Relaxed structures: Rh2ZnIn5

One point defect at a time was put into Rh2ZnIn5: Rh vacancy; In vacancy (2-fold site); Zn-on-In antisite (2-fold site). The perfect cell has 32 atoms. Its lattice was held, and the atoms relaxed.

Rh2ZnIn5 (P42/m), relaxed in PBEsol:
{"group": "P4_2/m", "cell": {"a": 6.865, "c": 7.143}, "sites": [["In", "2b", 0.5, 0.5, 0], ["In", "8k", 0.1479, 0.6708, 0.2369], ["Rh", "4j", 0.1525, 0.3447, 0], ["Zn", "2a", 0, 0, 0]]}

A neutral Rh vacancy in Rh2ZnIn5 (P42/m), 32-atom cell, relaxed in r2SCAN:
31
Lattice="-6.9028 6.9028 0 -6.9028 -6.9028 0 6.9028 0 7.2038" pbc="T T T"
In -3.596 -3.46 0
Rh -7.946 -2.343 0
Zn -6.85 -0.015 0
Zn -0.159 -0.01 0
Rh -5.814 2.352 0
In -3.368 3.352 0
Rh -7.989 4.471 0
In -0.832 2.242 1.628
In -4.712 -5.84 1.701
In -5.872 -2.295 1.709
In -7.949 2.266 1.69
In -5.874 4.637 1.663
In -9.229 -0.95 1.834
In -2.259 -1.06 1.935
In -4.629 1.031 1.955
In -3.497 -3.479 3.567
Rh -4.524 -1.043 3.649
Zn -6.872 0.065 3.648
Zn 0.031 0.065 3.556
Rh -9.249 1.06 3.637
Rh -2.347 1.06 3.567
In -3.497 3.424 3.637
Rh -4.524 5.86 3.555
In 2.274 1.031 5.249
In -2.259 5.843 5.269
In -2.326 -0.95 5.37
In -5.874 -2.265 5.541
In 1.031 -2.295 5.495
In -4.712 1.063 5.503
In -1.046 2.266 5.514
In -0.832 -4.661 5.575

A neutral Rh vacancy in Rh2ZnIn5 (P42/m), 32-atom cell, relaxed in PBEsol:
31
Lattice="-6.8651 6.8651 0 -6.8651 -6.8651 0 6.8651 0 7.1433" pbc="T T T"
In -3.58 -3.448 0
Rh -7.883 -2.355 0
Zn -6.815 -0.013 0
Zn -0.134 -0.016 0
Rh -5.802 2.356 0
In -3.358 3.341 0
Rh -7.938 4.433 0
In -0.835 2.23 1.625
In -4.686 -5.794 1.7
In -5.837 -2.273 1.71
In -7.914 2.25 1.686
In -5.842 4.612 1.661
In -9.167 -0.949 1.808
In -2.255 -1.061 1.903
In -4.613 1.031 1.926
Zn 0.024 0.05 3.531
Rh -2.349 1.043 3.532
Rh -4.484 5.843 3.523
In -3.462 -3.452 3.562
Rh -4.484 -1.023 3.62
Zn -6.841 0.05 3.613
Rh -9.214 1.043 3.611
In -3.462 3.413 3.581
In 2.253 1.031 5.217
In -2.255 5.804 5.241
In -2.302 -0.949 5.335
In 1.028 -2.273 5.433
In -4.686 1.071 5.443
In -0.835 -4.635 5.519
In -5.842 -2.253 5.483
In -1.049 2.25 5.458

A neutral In vacancy (2-fold site) in Rh2ZnIn5 (P42/m), 32-atom cell, relaxed in r2SCAN:
{"group": "C2/m", "cell": {"a": 13.806, "b": 14.408, "c": 9.762, "beta": 135.0}, "sites": [["In", "2c", 0, 0, 0.5], ["In", "4h", 0, 0.2526, 0.5], ["In", "8j", 0.0834, 0.3903, 0.3448], ["In", "8j", 0.0903, 0.1198, 0.3284], ["In", "8j", 0.2379, 0.3652, 0.1527], ["In", "8j", 0.2462, 0.1273, 0.1531], ["Rh", "4i", 0.2383, 0, 0.3352], ["Rh", "4i", 0.2468, 0.5, 0.3435], ["Rh", "8j", 0.0949, 0.251, 0.8474], ["Zn", "2a", 0, 0, 0], ["Zn", "2b", 0, 0.5, 0], ["Zn", "4g", 0, 0.2496, 0]]}

A neutral In vacancy (2-fold site) in Rh2ZnIn5 (P42/m), 32-atom cell, relaxed in PBEsol:
{"group": "C2/m", "cell": {"a": 13.73, "b": 14.287, "c": 9.709, "beta": 135.0}, "sites": [["In", "2c", 0, 0, 0.5], ["In", "4h", 0, 0.2515, 0.5], ["In", "8j", 0.0824, 0.3892, 0.3426], ["In", "8j", 0.0904, 0.1205, 0.3284], ["In", "8j", 0.2379, 0.3659, 0.1536], ["In", "8j", 0.2461, 0.1267, 0.1533], ["Rh", "4i", 0.2398, 0, 0.3383], ["Rh", "4i", 0.2468, 0.5, 0.3459], ["Rh", "8j", 0.0971, 0.2506, 0.8493], ["Zn", "2a", 0, 0, 0], ["Zn", "2b", 0, 0.5, 0], ["Zn", "4g", 0, 0.2494, 0]]}

A neutral Zn-on-In antisite (2-fold site) in Rh2ZnIn5 (P42/m), 32-atom cell, relaxed in r2SCAN:
{"group": "C2/m", "cell": {"a": 13.806, "b": 14.408, "c": 9.762, "beta": 135.0}, "sites": [["In", "2c", 0, 0, 0.5], ["In", "4h", 0, 0.2488, 0.5], ["In", "8j", 0.0852, 0.3859, 0.3326], ["In", "8j", 0.0935, 0.117, 0.329], ["In", "8j", 0.2364, 0.3661, 0.1489], ["In", "8j", 0.2448, 0.1298, 0.1497], ["Rh", "4i", 0.2463, 0.5, 0.6551], ["Rh", "4i", 0.2472, 0.5, 0.3432], ["Rh", "8j", 0.0934, 0.2485, 0.8459], ["Zn", "2a", 0, 0, 0], ["Zn", "2b", 0, 0.5, 0], ["Zn", "2d", 0, 0.5, 0.5], ["Zn", "4g", 0, 0.2473, 0]]}

A neutral Zn-on-In antisite (2-fold site) in Rh2ZnIn5 (P42/m), 32-atom cell, relaxed in PBEsol:
{"group": "C2/m", "cell": {"a": 13.73, "b": 14.287, "c": 9.709, "beta": 135.0}, "sites": [["In", "2c", 0, 0, 0.5], ["In", "4h", 0, 0.2485, 0.5], ["In", "8j", 0.084, 0.3852, 0.3314], ["In", "8j", 0.0928, 0.1177, 0.3285], ["In", "8j", 0.2364, 0.3667, 0.1499], ["In", "8j", 0.2455, 0.129, 0.151], ["Rh", "4i", 0.246, 0.5, 0.6525], ["Rh", "4i", 0.2472, 0.5, 0.3456], ["Rh", "8j", 0.0959, 0.2482, 0.8482], ["Zn", "2a", 0, 0, 0], ["Zn", "2b", 0, 0.5, 0], ["Zn", "2d", 0, 0.5, 0.5], ["Zn", "4g", 0, 0.2469, 0]]}
